Relaxed structures from a DFT study of interstitial C near the interface of SiO2 on the polar faces of 4H-SiC

They can include metastable forms and reference structures, such as a clean host or a free molecule. Learned potentials proposed many of the starting structures, and made any amorphous part.

A periodic cell (C92H8O63Si120, charge +2), relaxed in r2SCAN:
283
Lattice="11.0972 0 0 -0.4268 11.089 0 -0.8096 0.6209 25.9901" pbc="T T T"
C 4.063 4.628 0.47
C 4.932 1.638 0.614
C 3.173 7.62 0.595
C 10.853 0.104 0.739
C 7.966 1.038 0.696
C 1.887 2.376 0.737
C 7.043 3.878 0.733
C 0.969 5.292 0.685
C 6.16 6.859 0.666
C 8.28 9.02 0.669
C 2.317 10.556 0.724
C 10.016 3.043 0.759
C 9.187 6.055 0.775
C 0.177 8.281 0.766
C 5.303 9.812 0.754
Si 2.747 5.842 1.107
Si 3.627 2.896 1.199
Si 5.748 5.115 1.23
Si 7.041 10.325 1.206
Si 1.46 0.655 1.348
Si 6.598 2.169 1.307
Si 7.864 7.309 1.295
Si 4.878 8.078 1.281
Si 1.887 8.813 1.285
Si 9.983 9.494 1.343
Si 4.033 11.049 1.308
Si 0.605 3.572 1.351
Si 8.744 4.307 1.352
Si -0.225 6.576 1.396
Si 9.637 1.358 1.462
C 3.62 2.896 3.144
C 5.744 5.088 3.137
C 2.732 5.828 3.069
C 7.044 10.326 3.136
C 1.47 0.663 3.242
C 6.599 2.146 3.208
C 0.618 3.602 3.241
C 8.738 4.349 3.236
C 7.895 7.302 3.183
C 4.881 8.066 3.21
C 1.887 8.798 3.183
C 9.999 9.516 3.239
C 4.037 11.05 3.195
C 9.605 1.385 3.308
C -0.219 6.564 3.261
Si 4.434 6.274 3.701
Si 6.653 8.586 3.718
Si 6.175 0.428 3.82
Si 3.182 1.181 3.831
Si 5.313 3.374 3.81
Si 2.335 4.116 3.792
Si 7.443 5.585 3.811
Si 1.495 7.064 3.809
Si 3.567 9.341 3.757
Si 0.211 1.891 3.899
Si 8.302 2.627 3.864
Si 10.446 4.837 3.866
Si 9.591 7.797 3.858
Si 0.613 10.024 3.854
Si 8.732 10.752 3.87
C 4.436 6.264 5.602
C 6.657 8.58 5.619
C 6.171 0.414 5.731
C 5.316 3.375 5.73
C 2.34 4.122 5.723
C 7.442 5.592 5.721
C 1.494 7.07 5.724
C 3.572 9.334 5.663
C 3.188 1.169 5.752
C 0.203 1.891 5.784
C 8.298 2.628 5.756
C 10.443 4.846 5.756
C 9.587 7.801 5.757
Si 4.896 8.043 5.756
C 0.622 10.023 5.766
C 8.722 10.754 5.768
Si 5.74 5.1 6.328
Si 7.872 7.314 6.332
Si 1.483 0.665 6.397
Si 9.582 1.396 6.376
Si 6.59 2.136 6.364
Si 3.613 2.894 6.376
Si 0.637 3.623 6.371
Si 8.731 4.356 6.358
Si 2.752 5.841 6.352
Si -0.217 6.572 6.357
Si 1.9 8.787 6.366
Si 10.007 9.529 6.389
Si 7.013 10.285 6.37
Si 4.046 11.031 6.368
C 4.909 8.028 7.508
C 8.728 4.362 8.245
C 5.719 5.123 8.241
C -0.21 6.587 8.244
C 7.854 7.341 8.235
C 1.482 0.67 8.295
C 9.579 1.395 8.256
C 6.578 2.127 8.258
C 3.61 2.898 8.286
C 0.643 3.628 8.257
C 2.764 5.853 8.282
C 1.91 8.801 8.284
C 10.001 9.541 8.282
C 7.006 10.278 8.291
C 4.033 11.021 8.293
Si 6.998 3.849 8.846
Si 9.175 6.112 8.836
C 4.864 8.104 8.754
Si 7.887 0.936 8.929
Si 1.906 2.404 8.937
Si 10.038 3.11 8.861
Si 4.028 4.611 8.945
Si 1.038 5.336 8.923
Si 0.176 8.31 8.915
Si 8.297 9.055 8.931
Si 2.324 10.533 8.945
Si -0.664 11.273 8.921
Si 4.875 1.677 8.954
Si 6.293 6.711 9.01
Si 3.006 7.522 9.061
Si 5.349 9.975 9.073
C 10.046 3.104 10.722
C 6.979 3.855 10.699
C 9.159 6.129 10.687
C 7.878 0.931 10.842
C 1.903 2.417 10.843
C 4.033 4.62 10.85
C 1.048 5.348 10.835
C 0.187 8.306 10.808
C 8.289 9.054 10.824
C 2.325 10.53 10.831
C -0.672 11.283 10.813
C 4.874 1.662 10.885
C 6.177 6.824 10.86
C 3.16 7.568 10.913
C 5.314 9.825 10.921
Si 8.73 4.36 11.13
Si 1.464 0.687 11.441
Si 5.764 5.074 11.448
Si -0.26 6.569 11.429
Si 7.904 7.311 11.449
Si 10.011 9.557 11.431
Si 9.588 1.437 11.483
Si 6.602 2.17 11.484
Si 3.591 2.907 11.535
Si 0.597 3.626 11.484
Si 2.748 5.828 11.522
Si 4.896 8.073 11.541
Si 1.869 8.824 11.484
Si 7.042 10.301 11.508
Si 4 11.029 11.547
C 8.731 4.349 12.852
C 1.471 0.689 13.293
C 5.811 5.084 13.313
C -0.29 6.543 13.326
C 7.901 7.28 13.33
C 1.866 8.809 13.343
C 10.012 9.57 13.296
C 6.614 2.184 13.411
C 0.559 3.635 13.43
C 2.776 5.863 13.409
C 7.024 10.292 13.378
C 4.009 10.994 13.447
C 9.581 1.463 13.456
C 3.576 2.929 13.491
C 4.916 8.064 13.454
Si 7.635 5.442 13.844
Si 8.352 2.888 13.917
Si 10.19 4.8 13.884
Si 1.41 7.08 13.947
Si 9.598 7.828 13.896
Si 0.608 10.063 13.934
Si 6.164 0.439 14.013
Si 3.152 1.161 14.009
Si 0.221 1.886 14.028
Si 5.341 3.415 14.01
Si 4.55 6.302 13.979
Si 6.665 8.538 14.02
Si 8.732 10.791 13.98
Si 2.236 4.198 14.09
Si 3.545 9.228 14.089
C 8.718 4.413 15.181
H 1.239 7.15 15.391
O 9.544 7.965 15.521
O 6.042 0.439 15.618
O 2.947 1.046 15.633
O 5.506 3.628 15.634
O 4.797 6.166 15.597
O 6.996 8.576 15.642
O 0.658 10.236 15.572
O 8.742 10.533 15.605
O 0.428 1.682 15.682
O 1.972 4.482 15.695
O 3.313 8.943 15.69
Si 8.494 9.025 16.188
Si 1.522 0.566 16.273
H 8.7 4.451 16.267
Si 5.178 4.913 16.575
H 10.407 1.8 17.137
Si 2.38 5.131 17.141
O 2.429 6.748 17.12
Si 6.221 0.75 17.187
Si 3.07 8.244 17.16
O 7.45 1.786 17.319
O 3.861 4.564 17.438
O 6.267 5.281 17.698
O 8.758 8.975 17.75
O 4.886 1.457 17.782
O 4.54 8.172 17.807
O 1.647 0.43 17.865
O 6.081 10.4 17.887
O 10.01 1.536 17.977
O 2.081 9.114 18.095
Si 8.598 2.163 18.399
O 1.476 4.569 18.353
O 8.713 3.786 18.519
O 8.944 6.49 18.712
Si 5.573 9.064 18.663
Si 8.384 7.99 18.978
Si 1.464 10.33 18.974
O 6.772 8.065 19.072
Si 4.55 2.215 19.183
O 2.984 2.593 19.294
Si 5.882 5.04 19.302
O 5.48 3.485 19.45
Si 8.703 5.083 19.496
Si 1.871 3.688 19.674
O 0.04 10.019 19.652
O 8.137 1.46 19.783
H 4.833 5.938 19.771
O 4.83 9.553 19.995
O 0.522 2.978 20.223
O 7.236 5.231 20.168
O 2.483 10.668 20.207
O 4.954 1.16 20.33
O 9.034 8.588 20.317
O 9.814 4.875 20.642
Si 4.04 10.759 20.696
Si 10.078 9.706 20.831
O 2.429 4.648 20.885
Si 8.657 1.177 21.281
Si -0.524 3.604 21.304
O 9.247 11.003 21.32
O 9.498 2.492 21.737
O 1.052 6.714 21.736
O -0.225 9.053 22.086
O 7.344 0.927 22.217
Si 1.639 5.26 22.165
O 4.511 10.648 22.245
O 0.398 4.235 22.506
Si 0.192 7.65 22.736
Si 5.619 11.515 23.062
O 9.962 6.805 23.175
O 2.523 5.535 23.498
O 5.225 1.565 23.832
O 1.133 7.915 24.041
O 8.824 4.458 24.073
O 4.103 3.702 24.183
O 3.94 8.18 24.238
O 6.688 8.239 24.248
O 2.613 1.589 24.341
O 9.782 2.033 24.302
O 5.088 5.984 24.29
O 2.398 10.117 24.309
O 8.713 10.372 24.306
O 6.158 10.651 24.312
O 0 11.225 24.306
Si 9.591 5.872 24.429
Si 3.679 5.177 24.567
Si 4.068 2.21 24.713
Si 2.444 8.559 24.724
Si 5.326 7.511 24.776
Si 7.324 9.664 24.8
Si 1.5 11.318 24.863
Si 9.637 11.621 24.854
Si 8.804 3.121 25.012
O 7.453 2.14 25.297
O -0.1 5.64 25.255
O 8.558 6.761 25.323
H 0.995 3.008 25.632
H 6.275 4.476 25.629
H -0.667 8.853 25.661
H 4.455 10.431 25.65

A periodic cell (C92H8O63Si120, charge +2), relaxed in r2SCAN:
283
Lattice="11.0972 0 0 -0.4268 11.089 0 -0.8096 0.6209 25.9901" pbc="T T T"
C 4.051 4.605 0.478
C 4.919 1.608 0.62
C 3.159 7.592 0.596
C 10.838 0.081 0.738
C 7.95 1.009 0.713
C 1.875 2.353 0.733
C 7.025 3.855 0.748
C 0.956 5.271 0.695
C 6.15 6.831 0.668
C 8.263 8.995 0.679
C 2.305 10.528 0.725
C 10.001 3.02 0.765
C 9.168 6.034 0.792
C 0.161 8.256 0.767
C 5.292 9.785 0.754
Si 2.738 5.82 1.123
Si 3.616 2.871 1.195
Si 5.731 5.096 1.249
Si 7.022 10.29 1.231
Si 1.446 0.629 1.338
Si 6.584 2.143 1.312
Si 0.593 3.549 1.35
Si 7.84 7.291 1.321
Si 4.867 8.05 1.284
Si 1.874 8.783 1.288
Si 9.967 9.469 1.343
Si 4.021 11.014 1.315
Si 8.727 4.285 1.361
Si -0.241 6.554 1.402
Si 9.623 1.334 1.466
C 3.611 2.866 3.138
C 2.729 5.803 3.089
C 1.455 0.636 3.231
C 6.586 2.12 3.214
C 0.607 3.578 3.24
C 8.723 4.327 3.245
C 5.724 5.072 3.159
C 7.86 7.292 3.216
C 4.865 8.031 3.179
C 1.873 8.767 3.183
C 9.982 9.492 3.237
C 7.021 10.282 3.172
C 4.022 11.003 3.208
C 9.591 1.358 3.312
C -0.241 6.54 3.265
Si 6.162 0.4 3.817
Si 3.168 1.149 3.804
Si 5.302 3.355 3.808
Si 2.329 4.087 3.787
Si 7.427 5.567 3.826
Si 4.43 6.286 3.751
Si 1.478 7.034 3.808
Si 6.578 8.544 3.798
Si 3.572 9.261 3.772
Si 0.6 9.995 3.839
Si 0.201 1.866 3.888
Si 8.29 2.605 3.864
Si 10.434 4.812 3.864
Si 9.567 7.776 3.862
Si 8.714 10.724 3.872
C 6.151 0.395 5.746
C 3.172 1.136 5.732
C 5.312 3.35 5.728
C 2.341 4.073 5.718
C 7.432 5.578 5.733
C 4.428 6.264 5.656
C 1.474 7.029 5.721
C 6.554 8.545 5.729
C 3.557 9.242 5.661
C 0.201 1.869 5.773
C 8.292 2.61 5.759
C 10.437 4.819 5.755
C 9.566 7.787 5.758
C 0.601 10.001 5.75
C 8.707 10.736 5.77
Si 4.819 7.985 6.188
Si 4.005 10.955 6.215
Si 5.724 5.083 6.331
Si 2.742 5.793 6.34
Si 7.846 7.315 6.347
Si 1.864 8.752 6.341
Si 1.47 0.635 6.374
Si 9.584 1.384 6.364
Si 6.585 2.125 6.357
Si 3.624 2.848 6.362
Si 0.638 3.598 6.362
Si 8.723 4.346 6.356
Si -0.238 6.549 6.353
Si 9.992 9.511 6.384
Si 7.001 10.269 6.381
C 4.737 7.968 8.1
C 3.978 10.556 8.117
C 9.651 1.436 8.246
C 8.739 4.372 8.244
C 5.717 5.126 8.231
C -0.235 6.564 8.239
C 7.833 7.371 8.236
C 1.502 0.65 8.28
C 6.634 2.158 8.26
C 3.657 2.797 8.287
C 0.672 3.612 8.251
C 2.739 5.771 8.255
C 1.837 8.741 8.255
C 10.005 9.54 8.281
C 7.136 10.401 8.297
C 4.641 9.336 8.358
Si 7.011 3.904 8.844
Si 9.143 6.129 8.832
Si 7.996 1.024 8.926
Si 1.93 2.38 8.938
Si 10.073 3.138 8.858
Si 4.046 4.582 8.925
Si 1.032 5.324 8.912
Si 6.143 6.854 8.877
Si 3.059 7.484 8.901
Si 0.149 8.277 8.902
Si 8.311 9.072 8.934
Si 2.231 10.439 8.93
Si -0.648 11.269 8.917
Si 5.005 1.726 9.053
Si 5.629 10.4 9.317
C 10.067 3.127 10.721
C 6.995 3.888 10.698
C 9.161 6.152 10.682
C 1.925 2.429 10.841
C 4.045 4.632 10.828
C 1.058 5.366 10.822
C 6.16 6.882 10.775
C 3.205 7.593 10.796
C 0.199 8.316 10.795
C 8.305 9.084 10.831
C 2.359 10.546 10.804
C -0.649 11.298 10.811
C 7.907 0.968 10.852
C 4.904 1.7 10.935
C 5.36 9.893 11.026
Si 8.746 4.387 11.126
Si 1.488 0.704 11.436
Si 5.775 5.131 11.406
Si -0.253 6.584 11.417
Si 7.886 7.332 11.412
Si 1.905 8.815 11.434
Si 10.034 9.569 11.43
Si 9.624 1.465 11.492
Si 6.643 2.218 11.513
Si 3.599 2.947 11.546
Si 0.617 3.649 11.479
Si 2.771 5.867 11.47
Si 4.909 8.096 11.485
Si 7.105 10.34 11.578
Si 4.014 11.065 11.59
C 8.75 4.367 12.849
C 1.496 0.709 13.286
C 5.826 5.119 13.281
C -0.275 6.564 13.312
C 7.908 7.303 13.304
C 1.894 8.826 13.301
C 10.035 9.59 13.295
C 6.638 2.214 13.427
C 0.579 3.657 13.423
C 2.795 5.894 13.368
C 4.93 8.094 13.423
C 7.06 10.326 13.422
C 9.605 1.485 13.464
C 3.592 2.96 13.492
C 4.017 11.025 13.471
Si 7.649 5.47 13.826
Si 8.376 2.917 13.928
Si 10.209 4.826 13.877
Si 1.431 7.104 13.916
Si 9.609 7.845 13.88
Si 0.638 10.077 13.915
Si 6.182 0.469 14.031
Si 3.166 1.194 14.024
Si 0.245 1.909 14.025
Si 5.36 3.456 13.999
Si 4.564 6.333 13.952
Si 6.68 8.555 14.014
Si 8.77 10.813 14.007
Si 2.252 4.236 14.072
Si 3.561 9.244 14.075
C 8.736 4.447 15.178
H 1.271 7.185 15.361
O 9.551 7.967 15.506
O 6.047 0.462 15.63
O 2.953 1.085 15.645
O 5.526 3.669 15.62
O 4.801 6.196 15.573
O 7.009 8.587 15.637
O 0.696 10.247 15.554
O 8.783 10.54 15.627
O 0.436 1.691 15.676
O 1.98 4.524 15.673
O 3.321 8.956 15.673
Si 8.509 9.026 16.188
Si 1.531 0.579 16.272
H 8.718 4.491 16.264
Si 5.184 4.95 16.563
H 10.415 1.822 17.145
Si 2.384 5.157 17.128
O 2.429 6.773 17.111
Si 3.076 8.265 17.149
Si 6.228 0.764 17.2
O 7.454 1.804 17.325
O 3.866 4.591 17.418
O 6.267 5.313 17.692
O 8.769 8.965 17.748
O 4.887 1.463 17.789
O 4.547 8.192 17.792
O 1.635 0.437 17.864
O 6.098 10.412 17.887
O 10.013 1.544 17.978
O 2.09 9.135 18.084
O 1.481 4.587 18.337
Si 8.603 2.17 18.409
O 8.716 3.791 18.532
O 8.944 6.49 18.719
Si 5.577 9.078 18.659
Si 8.384 7.99 18.981
Si 1.463 10.339 18.975
O 6.772 8.073 19.069
Si 4.546 2.23 19.184
O 2.98 2.609 19.28
Si 5.878 5.059 19.295
O 5.476 3.504 19.435
Si 8.699 5.088 19.508
Si 1.867 3.704 19.662
O 0.043 10.016 19.659
O 8.141 1.453 19.785
H 4.825 5.955 19.764
O 4.826 9.572 19.982
O 0.514 2.996 20.203
O 7.227 5.242 20.168
O 2.482 10.683 20.203
O 4.947 1.18 20.337
O 9.031 8.591 20.318
O 9.803 4.88 20.66
Si 4.038 10.774 20.694
Si 10.079 9.701 20.838
O 2.425 4.656 20.878
Si 8.658 1.172 21.286
Si -0.526 3.605 21.303
O 9.25 11 21.327
O 9.502 2.487 21.733
O 1.032 6.702 21.74
O -0.235 9.038 22.093
O 7.345 0.924 22.221
Si 1.636 5.255 22.168
O 4.51 10.649 22.24
O 0.404 4.219 22.506
Si 0.172 7.633 22.745
Si 5.619 11.509 23.066
O 9.941 6.79 23.187
O 2.521 5.529 23.498
O 5.224 1.559 23.834
O 1.115 7.891 24.047
O 8.81 4.438 24.083
O 4.072 3.678 24.191
O 3.928 8.146 24.244
O 6.672 8.22 24.25
O 2.608 1.555 24.341
O 9.762 2.009 24.301
O 5.083 5.954 24.294
O 2.385 10.086 24.309
O 8.701 10.344 24.314
O 6.151 10.635 24.31
O -0.012 11.205 24.309
Si 9.569 5.856 24.442
Si 3.669 5.159 24.574
Si 4.057 2.184 24.719
Si 2.431 8.528 24.73
Si 5.318 7.482 24.783
Si 7.307 9.642 24.808
Si 1.49 11.287 24.865
Si 9.622 11.598 24.855
Si 8.787 3.096 25.018
O 7.441 2.106 25.311
O -0.117 5.628 25.263
O 8.53 6.739 25.337
H 0.983 2.988 25.627
H 6.253 4.46 25.642
H -0.684 8.826 25.662
H 4.455 10.418 25.651

A periodic cell (C92H8O63Si120, charge -1, net moment 1 μB), relaxed in r2SCAN:
283
Lattice="11.0972 0 0 -0.4268 11.089 0 -0.8096 0.6209 25.9901" pbc="T T T"
C 4.046 4.651 0.485
C 4.914 1.645 0.627
C 3.155 7.64 0.613
C 10.827 0.122 0.74
C 7.939 1.053 0.719
C 1.865 2.397 0.732
C 0.955 5.315 0.711
C 6.143 6.874 0.686
C 8.259 9.038 0.689
C 2.298 10.574 0.737
C 9.993 3.064 0.766
C 7.014 3.901 0.764
C 9.166 6.077 0.8
C 0.166 8.301 0.785
C 5.285 9.828 0.768
Si 3.606 2.915 1.21
Si 2.737 5.868 1.157
Si 6.575 2.186 1.336
Si 5.721 5.142 1.284
Si 7.838 7.332 1.342
Si 4.862 8.097 1.322
Si 1.878 8.832 1.328
Si 7.014 10.332 1.259
Si 4.014 11.055 1.348
Si 1.434 0.675 1.353
Si 0.586 3.592 1.366
Si 8.718 4.329 1.379
Si -0.242 6.598 1.421
Si 9.966 9.511 1.364
Si 9.611 1.377 1.478
C 3.598 2.923 3.128
C 2.733 5.861 3.107
C 1.436 0.685 3.225
C 6.571 2.16 3.22
C 0.597 3.625 3.24
C 8.716 4.367 3.249
C 5.711 5.123 3.182
C 7.861 7.328 3.222
C 4.865 8.082 3.202
C 1.888 8.821 3.213
C 9.983 9.533 3.243
C 7.017 10.321 3.178
C 4.01 11.053 3.225
C 9.576 1.4 3.309
C -0.238 6.585 3.272
Si 3.145 1.211 3.816
Si 5.286 3.396 3.83
Si 2.317 4.147 3.806
Si 7.421 5.604 3.848
Si 4.432 6.353 3.817
Si 1.48 7.089 3.84
Si 6.578 8.579 3.83
Si 6.153 0.437 3.853
Si 0.181 1.914 3.902
Si 8.274 2.643 3.881
Si 10.425 4.858 3.881
Si 9.567 7.817 3.881
Si 3.592 9.315 3.852
Si 0.603 10.044 3.864
Si 8.709 10.763 3.889
C 6.15 0.414 5.749
C 3.123 1.227 5.687
C 5.287 3.387 5.727
C 2.314 4.16 5.713
C 7.427 5.601 5.737
C 4.443 6.354 5.719
C 1.479 7.096 5.732
C 6.588 8.565 5.727
C 3.603 9.31 5.743
C 0.158 1.925 5.771
C 8.266 2.64 5.758
C 10.42 4.868 5.757
C 9.575 7.82 5.761
C 0.612 10.051 5.755
C 8.711 10.764 5.767
Si 3.966 11.077 6.303
Si 1.437 0.704 6.383
Si 9.545 1.408 6.387
Si 6.555 2.137 6.378
Si 3.576 2.927 6.373
Si 0.615 3.651 6.374
Si 8.709 4.365 6.37
Si 5.715 5.111 6.359
Si 2.748 5.872 6.382
Si -0.225 6.593 6.368
Si 7.861 7.328 6.368
Si 4.89 8.074 6.377
Si 1.903 8.82 6.382
Si 10.008 9.544 6.395
Si 7.009 10.268 6.402
C 4.106 0.239 8.087
C 8.718 4.352 8.245
C 5.73 5.077 8.239
C -0.208 6.595 8.242
C 7.884 7.312 8.245
C 1.349 0.735 8.264
C 9.516 1.401 8.258
C 6.542 2.103 8.252
C 3.555 2.994 8.265
C 0.615 3.659 8.251
C 2.752 5.899 8.279
C 4.942 7.983 8.263
C 1.928 8.831 8.265
C 10.054 9.534 8.276
C 7.126 10.225 8.28
Si 6.985 3.826 8.842
Si 9.176 6.1 8.835
Si 7.83 0.887 8.934
Si 4.809 1.756 8.938
Si 1.876 2.437 8.917
Si 10.019 3.106 8.852
Si 4.012 4.661 8.921
Si 1.055 5.368 8.911
Si 6.196 6.759 8.902
Si 3.22 7.61 8.935
Si 0.231 8.308 8.904
Si 8.381 9.015 8.915
Si 2.181 10.599 8.883
Si 10.372 11.289 8.911
Si 5.619 9.508 9.096
C 4.436 10.758 9.145
C 10.053 3.085 10.715
C 7.003 3.824 10.693
C 9.187 6.101 10.684
C 7.867 0.889 10.847
C 1.903 2.419 10.829
C 4.04 4.628 10.831
C 1.065 5.345 10.823
C 6.204 6.769 10.805
C 3.231 7.582 10.843
C 0.229 8.286 10.794
C 8.365 9.014 10.815
C 2.27 10.536 10.765
C -0.678 11.275 10.805
C 4.866 1.736 10.865
C 5.498 9.602 10.984
Si 8.74 4.342 11.116
Si 4.11 10.954 11.091
Si 1.472 0.683 11.418
Si 5.787 5.055 11.409
Si -0.237 6.559 11.406
Si 7.911 7.276 11.409
Si 1.926 8.818 11.421
Si 10.057 9.533 11.414
Si 9.579 1.415 11.464
Si 6.595 2.148 11.458
Si 3.594 2.919 11.52
Si 0.607 3.622 11.46
Si 2.778 5.857 11.466
Si 7.105 10.232 11.527
Si 4.956 7.981 11.556
C 8.748 4.327 12.841
C 1.488 0.674 13.273
C 5.826 5.056 13.298
C -0.266 6.526 13.311
C 7.922 7.257 13.313
C 1.902 8.795 13.296
C 10.044 9.55 13.288
C 6.627 2.156 13.392
C 0.574 3.622 13.418
C 2.794 5.85 13.377
C 7.071 10.267 13.399
C 4.045 10.955 13.367
C 9.599 1.445 13.45
C 3.584 2.915 13.476
C 4.942 8.011 13.479
Si 7.647 5.423 13.82
Si 3.206 1.108 13.936
Si 8.361 2.862 13.894
Si 10.207 4.784 13.864
Si 1.442 7.076 13.905
Si 9.621 7.807 13.868
Si 0.647 10.04 13.893
Si 6.157 0.398 13.956
Si 0.245 1.868 14.002
Si 5.353 3.383 13.975
Si 4.563 6.271 13.965
Si 6.687 8.511 14.009
Si 3.587 9.234 14.025
Si 8.764 10.773 13.976
Si 2.257 4.183 14.052
C 8.731 4.393 15.165
H 1.277 7.155 15.353
O 9.575 7.935 15.505
O 0.697 10.208 15.544
O 6.069 0.427 15.588
O 2.983 1.024 15.585
O 5.515 3.577 15.618
O 4.785 6.111 15.597
O 7.03 8.549 15.646
O 8.795 10.515 15.612
O 0.447 1.656 15.67
O 1.999 4.47 15.675
O 3.33 8.931 15.657
Si 1.565 0.545 16.216
Si 8.531 9.001 16.159
H 8.713 4.434 16.251
Si 5.186 4.858 16.546
Si 6.222 0.746 17.14
H 10.405 1.706 17.089
Si 2.407 5.112 17.11
O 2.461 6.727 17.121
Si 3.087 8.232 17.106
O 7.448 1.786 17.318
O 3.878 4.523 17.442
O 6.278 5.233 17.677
O 8.795 8.954 17.731
O 4.89 1.458 17.759
O 4.548 8.173 17.791
O 1.251 11.498 17.825
O 6.082 10.412 17.884
O 10.019 1.518 17.959
O 2.092 9.081 18.073
O 1.498 4.563 18.337
Si 8.609 2.144 18.379
O 8.732 3.765 18.529
Si 5.585 9.062 18.634
O 8.953 6.472 18.71
Si 1.484 10.312 18.93
Si 8.401 7.98 18.95
O 6.79 8.064 19.046
Si 4.554 2.201 19.161
O 2.989 2.58 19.306
Si 5.882 5.019 19.272
O 5.479 3.47 19.463
Si 8.702 5.067 19.491
O 0.063 10.017 19.64
Si 1.879 3.688 19.659
H 4.839 5.929 19.737
O 8.154 1.446 19.772
O 4.861 9.533 19.99
O 0.524 2.984 20.207
O 7.231 5.218 20.151
O 2.505 10.644 20.171
O 4.968 1.141 20.301
O 9.054 8.574 20.294
O 9.802 4.866 20.653
Si 4.057 10.741 20.672
Si -1.002 9.694 20.809
O 2.425 4.647 20.882
Si 8.66 1.161 21.272
Si -0.521 3.595 21.299
O 9.249 10.984 21.304
O 9.512 2.47 21.727
O 1.037 6.698 21.745
O -0.219 9.041 22.071
O 7.341 0.925 22.204
Si 1.64 5.249 22.172
O 4.514 10.648 22.228
O 0.403 4.216 22.502
Si 0.187 7.644 22.749
Si 5.609 11.525 23.059
O 9.95 6.813 23.19
O 2.521 5.523 23.501
O 5.199 1.579 23.805
O 1.135 7.917 24.039
O 8.817 4.474 24.081
O 4.101 3.714 24.21
O 2.607 1.595 24.346
O 9.742 2.046 24.304
O 5.07 6.005 24.294
O 3.923 8.197 24.257
O 6.661 8.263 24.263
O 2.363 10.126 24.314
O 8.692 10.386 24.315
O 6.146 10.672 24.31
O -0.019 11.258 24.314
Si 9.572 5.892 24.458
Si 3.67 5.19 24.598
Si 4.061 2.216 24.734
Si 5.307 7.527 24.81
Si 2.428 8.573 24.757
Si 7.301 9.684 24.829
Si 1.481 11.333 24.887
Si 9.612 11.639 24.872
Si 8.776 3.137 25.032
O 7.42 2.16 25.308
O -0.111 5.681 25.269
O 8.527 6.774 25.339
H 0.971 3.033 25.627
H 6.236 4.509 25.66
H -0.665 8.876 25.68
H 4.443 10.459 25.666
